Relaxed structures from a DFT study of Cu on Si's site in Si (Fd-3m)

They can include metastable forms, forms that only their symmetry keeps from distorting, and reference structures, such as a clean host or a free molecule. Many lattices were held, and may come from another functional. Learned potentials proposed many of the starting structures, and made any amorphous part.

A supercell with the defect (1 Cu and 215 Si atoms, charge +1, net moment 2 μB), relaxed in HSE06:
216
Lattice="16.3327 0 0 0 0 16.3327 0 -16.3327 0" pbc="T T T"
Si 0.681 -15.652 0.682
Si 11.571 -15.654 0.677
Si 6.129 -15.649 0.682
Si 3.404 -12.926 0.682
Si 8.849 -12.93 0.678
Si 14.293 -12.931 0.677
Si 0.683 -10.209 0.676
Si 6.126 -10.207 0.681
Si 11.57 -10.209 0.678
Si 3.402 -7.485 0.682
Si 8.847 -7.486 0.681
Si 14.289 -7.489 0.679
Si 0.68 -4.765 0.681
Si 6.124 -4.763 0.683
Si 11.567 -4.767 0.681
Si 3.403 -2.041 0.682
Si 8.846 -2.045 0.682
Si 14.291 -2.042 0.682
Si 4.766 -14.289 2.04
Si 10.209 -14.291 2.039
Si 15.653 -14.289 2.04
Si 2.042 -11.564 2.041
Si 7.487 -11.568 2.041
Si 12.931 -11.568 2.039
Si 4.763 -8.845 2.043
Si 10.208 -8.847 2.041
Si 15.651 -8.845 2.043
Si 2.039 -6.123 2.045
Si 7.484 -6.123 2.043
Si 12.929 -6.128 2.04
Si 4.761 -3.401 2.045
Si 10.206 -3.404 2.041
Si 15.651 -3.404 2.041
Si 2.043 -0.679 2.041
Si 7.484 -0.679 2.043
Si 12.929 -0.681 2.04
Si 14.29 -15.65 3.398
Si 3.403 -15.649 3.398
Si 8.845 -15.649 3.398
Si 0.681 -12.926 3.398
Si 6.125 -12.927 3.402
Si 11.569 -12.928 3.398
Si 3.402 -10.204 3.404
Si 8.847 -10.207 3.402
Si 14.289 -10.207 3.401
Si 0.681 -7.48 3.409
Si 6.124 -7.484 3.403
Si 11.568 -7.487 3.403
Si 3.401 -4.762 3.406
Si 8.845 -4.763 3.404
Si 14.289 -4.765 3.398
Si 0.678 -2.039 3.398
Si 6.121 -2.043 3.406
Si 11.566 -2.042 3.398
Si 2.047 -14.283 4.755
Si 7.487 -14.289 4.761
Si 12.93 -14.291 4.76
Si 4.764 -11.565 4.763
Si 10.209 -11.568 4.763
Si 15.656 -11.565 4.76
Si 2.039 -8.843 4.768
Si 7.485 -8.845 4.765
Si 12.93 -8.847 4.764
Si 4.759 -6.121 4.768
Si 10.206 -6.125 4.764
Si 15.644 -6.113 4.774
Si 2.034 -3.393 4.768
Si 7.482 -3.401 4.766
Si 12.924 -3.408 4.755
Si 4.76 -0.67 4.767
Si 10.2 -0.685 4.755
Si 15.651 -0.678 4.758
Si 0.68 -15.642 6.108
Si 6.129 -15.649 6.124
Si 11.554 -15.645 6.108
Si 3.404 -12.928 6.124
Si 8.846 -12.926 6.123
Si 14.287 -12.924 6.115
Si 0.68 -10.208 6.127
Si 6.123 -10.204 6.125
Si 11.569 -10.208 6.124
Si 3.399 -7.48 6.128
Si 8.845 -7.485 6.125
Si 14.29 -7.486 6.127
Si 6.122 -4.762 6.127
Si 11.568 -4.763 6.125
Si 0.682 -4.746 6.139
Si 3.401 -2.043 6.127
Si 8.845 -2.041 6.124
Si 14.281 -2.037 6.109
Si 4.772 -14.283 7.48
Si 10.205 -14.293 7.485
Si 15.655 -14.289 7.477
Si 2.042 -11.57 7.486
Si 7.486 -11.565 7.485
Si 12.934 -11.57 7.486
Si 4.759 -8.843 7.488
Si 10.209 -8.845 7.486
Si 15.652 -8.847 7.486
Si 2.032 -6.115 7.496
Si 7.482 -6.123 7.488
Si 12.927 -6.125 7.485
Si 4.759 -3.393 7.493
Si 10.204 -3.406 7.484
Si 15.623 -3.369 7.511
Si 7.486 -0.679 7.485
Si 12.908 -0.689 7.466
Si 2.035 -0.647 7.492
Si 8.845 -15.652 8.847
Si 14.295 -15.676 8.791
Si 3.42 -15.642 8.848
Si 0.681 -12.934 8.847
Si 6.128 -12.926 8.846
Si 11.58 -12.943 8.838
Si 3.401 -10.208 8.847
Si 8.851 -10.209 8.844
Si 14.292 -10.208 8.847
Si 6.118 -7.48 8.846
Si 11.57 -7.486 8.848
Si 8.846 -4.765 8.848
Si 3.389 -4.747 8.846
Si 0.682 -2.007 8.847
Si 6.129 -2.039 8.849
Si 11.563 -2.043 8.845
Si 0.677 -7.487 8.85
Si 14.285 -4.765 8.854
Si 2.051 -14.289 10.205
Si 7.487 -14.289 10.207
Si 12.951 -14.32 10.207
Si 4.767 -11.565 10.204
Si 10.215 -11.576 10.209
Si 15.656 -11.57 10.205
Si 2.041 -8.847 10.208
Si 7.485 -8.845 10.209
Si 12.931 -8.847 10.207
Si 4.754 -6.114 10.217
Si 10.205 -6.128 10.206
Si 15.65 -6.125 10.21
Si 2.017 -3.369 10.237
Si 7.486 -3.404 10.209
Si 12.92 -3.403 10.209
Si 4.77 -0.678 10.209
Si 10.204 -0.683 10.206
Cu 15.602 -0.637 10.259
Si 0.737 -15.676 11.566
Si 6.13 -15.65 11.57
Si 11.571 -15.66 11.564
Si 3.412 -12.924 11.573
Si 8.85 -12.931 11.567
Si 14.302 -12.943 11.558
Si 0.68 -10.208 11.568
Si 6.126 -10.207 11.571
Si 11.574 -10.213 11.566
Si 3.4 -7.486 11.57
Si 8.849 -7.49 11.571
Si 14.29 -7.487 11.57
Si 0.673 -4.765 11.576
Si 6.129 -4.765 11.571
Si 11.561 -4.77 11.574
Si 14.283 -2.068 11.577
Si 3.42 -2.038 11.58
Si 8.846 -2.042 11.569
Si 4.767 -14.291 12.93
Si 10.21 -14.292 12.928
Si 15.652 -14.32 12.909
Si 2.041 -11.57 12.927
Si 7.488 -11.568 12.929
Si 12.935 -11.577 12.925
Si 10.212 -8.851 12.929
Si 4.764 -8.847 12.93
Si 15.653 -8.847 12.929
Si 2.043 -6.125 12.933
Si 7.488 -6.129 12.932
Si 12.931 -6.124 12.929
Si 4.773 -3.408 12.937
Si 10.205 -3.403 12.93
Si 15.651 -3.403 12.94
Si 7.487 -0.681 12.931
Si 12.929 -0.678 12.931
Si 2.062 -0.689 12.952
Si 8.85 -15.654 14.289
Si 14.296 -15.66 14.289
Si 3.42 -15.645 14.306
Si 0.689 -12.943 14.28
Si 6.129 -12.928 14.291
Si 11.574 -12.934 14.286
Si 3.403 -10.207 14.292
Si 8.85 -10.209 14.29
Si 14.294 -10.213 14.285
Si 0.679 -7.486 14.29
Si 6.125 -7.487 14.292
Si 11.57 -7.489 14.29
Si 3.403 -4.764 14.292
Si 8.846 -4.767 14.293
Si 14.286 -4.77 14.299
Si 11.566 -2.051 14.294
Si 0.682 -2.044 14.297
Si 6.129 -2.042 14.294
Si 15.651 -11.575 15.645
Si 12.931 -8.851 15.649
Si 2.043 -14.293 15.655
Si 7.489 -14.291 15.651
Si 12.932 -14.292 15.65
Si 4.764 -11.568 15.651
Si 10.21 -11.57 15.65
Si 2.041 -8.845 15.651
Si 7.487 -8.847 15.653
Si 4.764 -6.125 15.655
Si 10.209 -6.127 15.651
Si 15.654 -6.128 15.655
Si 2.044 -3.406 15.657
Si 7.487 -3.404 15.654
Si 12.93 -3.403 15.655
Si 4.772 -0.685 15.66
Si 10.206 -0.678 15.654
Si 15.654 -0.683 15.656

A supercell with the defect (1 Cu and 215 Si atoms, charge +1), relaxed in HSE06:
216
Lattice="16.3327 0 0 0 0 16.3327 0 -16.3327 0" pbc="T T T"
Si 0.678 -15.656 0.675
Si 6.117 -15.653 0.667
Si 11.576 -15.658 0.671
Si 3.404 -12.936 0.675
Si 8.848 -12.935 0.68
Si 14.293 -12.943 0.67
Si 0.683 -10.213 0.684
Si 6.125 -10.208 0.68
Si 11.567 -10.217 0.684
Si 3.401 -7.48 0.685
Si 8.844 -7.488 0.683
Si 14.285 -7.492 0.696
Si 0.678 -4.755 0.676
Si 6.121 -4.761 0.685
Si 11.563 -4.762 0.686
Si 3.397 -2.039 0.673
Si 8.852 -2.044 0.676
Si 14.292 -2.042 0.677
Si 4.766 -14.294 2.038
Si 10.212 -14.298 2.037
Si 15.653 -14.295 2.039
Si 2.044 -11.575 2.04
Si 7.488 -11.57 2.04
Si 12.932 -11.582 2.036
Si 4.763 -8.845 2.041
Si 10.208 -8.848 2.042
Si 15.653 -8.848 2.045
Si 2.04 -6.111 2.041
Si 7.484 -6.124 2.044
Si 12.928 -6.119 2.047
Si 4.758 -3.396 2.043
Si 10.205 -3.4 2.048
Si 15.651 -3.399 2.041
Si 2.04 -0.679 2.039
Si 7.485 -0.679 2.043
Si 12.932 -0.682 2.04
Si 3.402 -15.652 3.4
Si 8.86 -15.652 3.411
Si 14.293 -15.654 3.402
Si 0.682 -12.934 3.4
Si 6.128 -12.931 3.399
Si 11.569 -12.938 3.402
Si 3.404 -10.208 3.399
Si 8.847 -10.208 3.403
Si 14.288 -10.209 3.391
Si 0.681 -7.474 3.399
Si 6.123 -7.484 3.404
Si 11.565 -7.483 3.403
Si 3.398 -4.753 3.409
Si 8.842 -4.761 3.406
Si 14.29 -4.755 3.407
Si 0.678 -2.037 3.403
Si 6.115 -2.04 3.413
Si 11.572 -2.039 3.407
Si 15.662 -11.553 4.747
Si 2.048 -14.29 4.763
Si 7.489 -14.293 4.762
Si 12.939 -14.293 4.769
Si 4.769 -11.567 4.759
Si 10.209 -11.574 4.761
Si 12.927 -8.851 4.755
Si 2.046 -8.833 4.753
Si 7.486 -8.845 4.764
Si 4.763 -6.114 4.765
Si 10.204 -6.122 4.765
Si 15.644 -6.121 4.766
Si 2.028 -3.394 4.777
Si 7.485 -3.396 4.77
Si 12.93 -3.397 4.772
Si 4.744 -0.674 4.784
Si 10.233 -0.681 4.787
Si 15.653 -0.678 4.768
Si 6.127 -15.652 6.126
Si 0.676 -15.644 6.127
Si 3.407 -12.926 6.12
Si 8.852 -12.935 6.124
Si 14.286 -12.893 6.1
Si 0.685 -10.19 6.11
Si 6.128 -10.208 6.124
Si 11.562 -10.204 6.119
Si 3.406 -7.481 6.121
Si 8.842 -7.48 6.126
Si 14.287 -7.492 6.117
Si 0.679 -4.768 6.133
Si 6.118 -4.753 6.129
Si 11.569 -4.762 6.127
Si 8.855 -2.038 6.132
Si 14.299 -2.036 6.139
Si 11.613 -15.649 6.167
Si 3.365 -2.038 6.163
Si 4.764 -14.29 7.481
Si 10.218 -14.294 7.494
Si 15.68 -14.222 7.455
Si 7.488 -11.575 7.484
Si 12.929 -11.557 7.482
Si 2.064 -11.531 7.464
Si 10.198 -8.851 7.482
Si 4.775 -8.833 7.482
Si 15.652 -8.844 7.48
Si 2.038 -6.127 7.49
Si 7.487 -6.11 7.488
Si 12.915 -6.148 7.475
Si 4.75 -3.394 7.5
Si 10.223 -3.393 7.493
Si 15.624 -3.424 7.505
Si 7.488 -0.679 7.487
Si 1.969 -0.666 7.558
Si 13.016 -0.674 7.567
Si 8.853 -15.656 8.849
Si 0.702 -12.871 8.825
Si 6.127 -12.934 8.846
Si 11.572 -12.918 8.84
Si 3.418 -10.19 8.843
Si 8.843 -10.212 8.844
Si 14.289 -10.198 8.843
Si 0.68 -7.493 8.847
Si 6.129 -7.473 8.846
Si 11.557 -7.496 8.846
Si 3.394 -4.768 8.848
Si 8.853 -4.754 8.85
Si 14.271 -4.805 8.848
Si 6.125 -2.037 8.85
Si 3.399 -15.644 8.85
Si 14.399 -15.537 8.885
Si 0.606 -2.097 8.922
Si 11.597 -2.041 8.867
Si 7.489 -14.295 10.207
Si 12.945 -14.264 10.215
Si 2.065 -14.228 10.18
Si 4.778 -11.555 10.198
Si 10.207 -11.569 10.211
Si 15.656 -11.548 10.204
Si 2.048 -8.844 10.208
Si 7.482 -8.848 10.207
Si 12.924 -8.848 10.208
Si 4.761 -6.121 10.216
Si 10.187 -6.145 10.205
Si 15.647 -6.144 10.212
Si 12.899 -3.471 10.215
Si 2.022 -3.424 10.236
Si 7.486 -3.399 10.209
Si 4.759 -0.678 10.207
Si 10.217 -0.683 10.208
Cu 15.568 -0.682 10.274
Si 0.635 -15.547 11.462
Si 14.345 -2.194 11.522
Si 6.126 -15.654 11.567
Si 11.602 -15.666 11.553
Si 3.423 -12.898 11.574
Si 8.858 -12.943 11.567
Si 14.286 -12.892 11.572
Si 0.684 -10.198 11.571
Si 6.135 -10.211 11.572
Si 11.56 -10.203 11.57
Si 3.411 -7.493 11.572
Si 8.831 -7.492 11.575
Si 14.285 -7.498 11.575
Si 0.681 -4.806 11.589
Si 6.121 -4.755 11.569
Si 11.539 -4.808 11.586
Si 3.389 -2.037 11.561
Si 8.851 -2.042 11.568
Si 1.959 -0.676 12.844
Si 4.757 -14.294 12.92
Si 10.228 -14.305 12.922
Si 15.641 -14.266 12.914
Si 2.044 -11.558 12.93
Si 7.491 -11.583 12.928
Si 12.921 -11.551 12.939
Si 4.773 -8.852 12.933
Si 10.196 -8.849 12.934
Si 15.652 -8.849 12.936
Si 2.053 -6.148 12.945
Si 7.48 -6.119 12.932
Si 12.919 -6.148 12.94
Si 4.756 -3.397 12.931
Si 10.206 -3.408 12.929
Si 7.487 -0.682 12.928
Si 13.001 -0.708 12.86
Si 15.648 -3.475 12.965
Si 3.36 -15.65 14.247
Si 8.857 -15.658 14.283
Si 14.306 -15.667 14.261
Si 0.686 -12.92 14.287
Si 6.125 -12.939 14.29
Si 11.573 -12.936 14.287
Si 3.409 -10.205 14.297
Si 8.843 -10.217 14.292
Si 14.289 -10.203 14.299
Si 0.681 -7.496 14.303
Si 6.125 -7.483 14.294
Si 11.557 -7.5 14.303
Si 3.401 -4.762 14.291
Si 8.842 -4.762 14.297
Si 14.274 -4.81 14.323
Si 11.6 -2.056 14.26
Si 0.662 -2.043 14.267
Si 6.121 -2.039 14.288
Si 2.033 -14.295 15.641
Si 7.491 -14.298 15.647
Si 12.937 -14.305 15.633
Si 2.036 -3.394 15.639
Si 4.74 -0.681 15.627
Si 10.225 -0.685 15.635
Si 15.652 -0.684 15.644
Si 4.767 -11.575 15.651
Si 10.208 -11.576 15.652
Si 15.649 -11.569 15.652
Si 2.045 -8.852 15.662
Si 7.485 -8.849 15.652
Si 12.926 -8.849 15.664
Si 4.763 -6.122 15.656
Si 10.204 -6.123 15.657
Si 15.656 -6.145 15.673
Si 7.48 -3.4 15.655
Si 12.932 -3.408 15.654
